Relaxed structures from a DFT study of these cases:
- Ti in place of one Rh atom in the top plane of the Rh(110) surface
- Ti in place of one Rh atom 1.2 Å below the Rh(110) surface
- Ti in place of one Rh atom 4.0 Å below the Rh(110) surface
- Ti in place of one Rh atom 5.2 Å below the Rh(110) surface

They can include metastable forms, forms that only their symmetry keeps from distorting, and reference structures, such as a clean host or a free molecule. Many lattices were held, and may come from another functional. Learned potentials proposed many of the starting structures, and made any amorphous part.

A slab (47 Rh and 1 Ti atoms), relaxed in rev-vdW-DF2 with the first 12 atoms held:
48
Lattice="8.0755 0 0 -2.6918 7.6136 0 0 0 22.9" pbc="T T F"
Rh 5.832 0.634 5.5
Rh 1.346 1.903 5.5
Rh 4.935 3.172 5.5
Rh 0.449 4.441 5.5
Rh 4.038 5.71 5.5
Rh -0.449 6.979 5.5
Rh 0 0 6.846
Rh 3.589 1.269 6.846
Rh -0.897 2.538 6.846
Rh 2.692 3.807 6.846
Rh -1.794 5.076 6.846
Rh 1.794 6.345 6.846
Rh 5.83 0.633 8.14
Rh 1.348 1.905 8.14
Rh 4.935 3.171 8.135
Rh 0.451 4.44 8.14
Rh 4.035 5.712 8.14
Rh -0.448 6.981 8.135
Rh 3.589 1.269 9.532
Rh 7.173 2.541 9.543
Rh 2.695 3.81 9.54
Rh -1.794 5.076 9.511
Rh 1.792 6.342 9.54
Rh -2.687 7.611 9.543
Rh 5.834 0.632 10.82
Rh 1.344 1.906 10.82
Rh 4.938 3.176 10.82
Rh 0.445 4.439 10.82
Rh 4.041 5.713 10.82
Rh -0.452 6.976 10.82
Rh 3.589 1.269 12.155
Rh -0.896 2.539 12.198
Rh 2.72 3.807 12.173
Rh -1.795 5.076 12.207
Rh 1.767 6.344 12.173
Rh 5.382 7.613 12.198
Rh 5.819 0.634 13.561
Rh 1.36 1.904 13.561
Rh 4.954 3.194 13.601
Rh 0.425 4.453 13.59
Rh 4.062 5.699 13.59
Rh -0.467 6.958 13.601
Ti -1.794 5.075 14.73
Rh 3.589 1.269 14.765
Rh -0.895 2.544 14.788
Rh 2.681 3.805 14.771
Rh 1.805 6.347 14.771
Rh 5.382 7.607 14.787

A slab (47 Rh and 1 Ti atoms), relaxed in rev-vdW-DF2 with the first 12 atoms held:
48
Lattice="8.0755 0 0 -2.6918 7.6136 0 0 0 22.9" pbc="T T F"
Rh 5.832 0.634 5.5
Rh 1.346 1.903 5.5
Rh 4.935 3.172 5.5
Rh 0.449 4.441 5.5
Rh 4.038 5.71 5.5
Rh -0.449 6.979 5.5
Rh 0 0 6.846
Rh 3.589 1.269 6.846
Rh -0.897 2.538 6.846
Rh 2.692 3.807 6.846
Rh -1.794 5.076 6.846
Rh 1.794 6.345 6.846
Rh 5.83 0.636 8.143
Rh 1.348 1.906 8.141
Rh 4.935 3.172 8.121
Rh 0.446 4.439 8.141
Rh 4.04 5.708 8.143
Rh -0.449 6.979 8.137
Rh 8.073 0.002 9.533
Rh 3.591 1.273 9.542
Rh 7.168 2.534 9.54
Rh 2.702 3.811 9.54
Rh 6.279 5.072 9.542
Rh 1.797 6.343 9.533
Rh 5.83 0.633 10.827
Rh 1.356 1.903 10.805
Rh 4.935 3.172 10.848
Rh 0.439 4.441 10.805
Rh 4.04 5.711 10.827
Rh -0.449 6.979 10.799
Rh 0.006 0.002 12.179
Rh 3.585 1.277 12.192
Rh -0.898 2.544 12.19
Rh 2.692 3.801 12.19
Rh -1.79 5.068 12.192
Rh 1.789 6.343 12.179
Rh -0.449 6.979 13.55
Rh 5.829 0.651 13.552
Rh 1.359 1.9 13.558
Ti 4.935 3.172 13.628
Rh 0.436 4.445 13.558
Rh 4.041 5.694 13.552
Rh 3.599 1.304 14.792
Rh 7.155 2.558 14.789
Rh 2.715 3.787 14.789
Rh 6.271 5.041 14.792
Rh 1.813 6.353 14.758
Rh 5.366 7.605 14.758

A slab (47 Rh and 1 Ti atoms), relaxed in rev-vdW-DF2 with the first 12 atoms held:
48
Lattice="8.0755 0 0 -2.6918 7.6136 0 0 0 22.9" pbc="T T F"
Rh 5.832 0.634 5.5
Rh 1.346 1.903 5.5
Rh 4.935 3.172 5.5
Rh 0.449 4.441 5.5
Rh 4.038 5.71 5.5
Rh -0.449 6.979 5.5
Rh 0 0 6.846
Rh 3.589 1.269 6.846
Rh -0.897 2.538 6.846
Rh 2.692 3.807 6.846
Rh -1.794 5.076 6.846
Rh 1.794 6.345 6.846
Rh 5.834 0.636 8.148
Rh 1.365 1.902 8.131
Rh 0.429 4.443 8.131
Rh 4.036 5.709 8.148
Rh -0.449 6.979 8.125
Rh 4.935 3.172 8.159
Rh 3.599 1.286 9.543
Rh 7.166 2.546 9.542
Rh 2.704 3.798 9.542
Rh 6.271 5.058 9.543
Rh 1.795 6.345 9.541
Rh -2.692 7.613 9.541
Rh 5.823 0.665 10.821
Rh 1.347 1.9 10.815
Rh 0.447 4.445 10.815
Rh 4.047 5.68 10.821
Rh -0.449 6.979 10.816
Ti 4.935 3.172 10.862
Rh 0.006 0.003 12.178
Rh 3.588 1.273 12.18
Rh -0.893 2.543 12.181
Rh 2.687 3.802 12.181
Rh -1.794 5.072 12.18
Rh 1.789 6.342 12.178
Rh 4.935 3.172 13.544
Rh 5.831 0.636 13.555
Rh 1.364 1.902 13.597
Rh 0.43 4.443 13.597
Rh 4.039 5.708 13.555
Rh -0.449 6.979 13.625
Rh 3.591 1.266 14.775
Rh 7.178 2.53 14.776
Rh 2.692 3.815 14.776
Rh -1.796 5.079 14.775
Rh 1.812 6.347 14.768
Rh 5.366 7.612 14.768

A slab (47 Rh and 1 Ti atoms), relaxed in rev-vdW-DF2 with the first 12 atoms held:
48
Lattice="8.0755 0 0 -2.6918 7.6136 0 0 0 22.9" pbc="T T F"
Rh 5.832 0.634 5.5
Rh 1.346 1.903 5.5
Rh 4.935 3.172 5.5
Rh 0.449 4.441 5.5
Rh 4.038 5.71 5.5
Rh -0.449 6.979 5.5
Rh 0 0 6.846
Rh 3.589 1.269 6.846
Rh -0.897 2.538 6.846
Rh 2.692 3.807 6.846
Rh -1.794 5.076 6.846
Rh 1.794 6.345 6.846
Rh 5.833 0.635 8.144
Rh 1.349 1.909 8.145
Rh 4.934 3.177 8.146
Rh 0.45 4.437 8.146
Rh 4.035 5.704 8.145
Rh -0.449 6.979 8.144
Rh 0 0 9.547
Rh 3.578 1.3 9.533
Rh -0.896 2.535 9.546
Ti 2.692 3.807 9.503
Rh -1.796 5.078 9.546
Rh 1.806 6.314 9.533
Rh 5.831 0.634 10.814
Rh 1.356 1.922 10.808
Rh 4.92 3.18 10.814
Rh 0.464 4.434 10.814
Rh 4.028 5.691 10.809
Rh -0.448 6.979 10.814
Rh 0 0 12.206
Rh 3.591 1.272 12.172
Rh -0.876 2.538 12.193
Rh 2.692 3.807 12.177
Rh 6.259 5.076 12.193
Rh 1.793 6.342 12.172
Rh 5.832 0.637 13.568
Rh 1.347 1.906 13.551
Rh 4.932 3.172 13.577
Rh 0.452 4.442 13.577
Rh 4.037 5.707 13.551
Rh -0.448 6.977 13.568
Rh 0 0 14.785
Rh 3.584 1.269 14.766
Rh -0.898 2.539 14.773
Rh 2.692 3.807 14.805
Rh -1.794 5.075 14.773
Rh 1.8 6.345 14.766
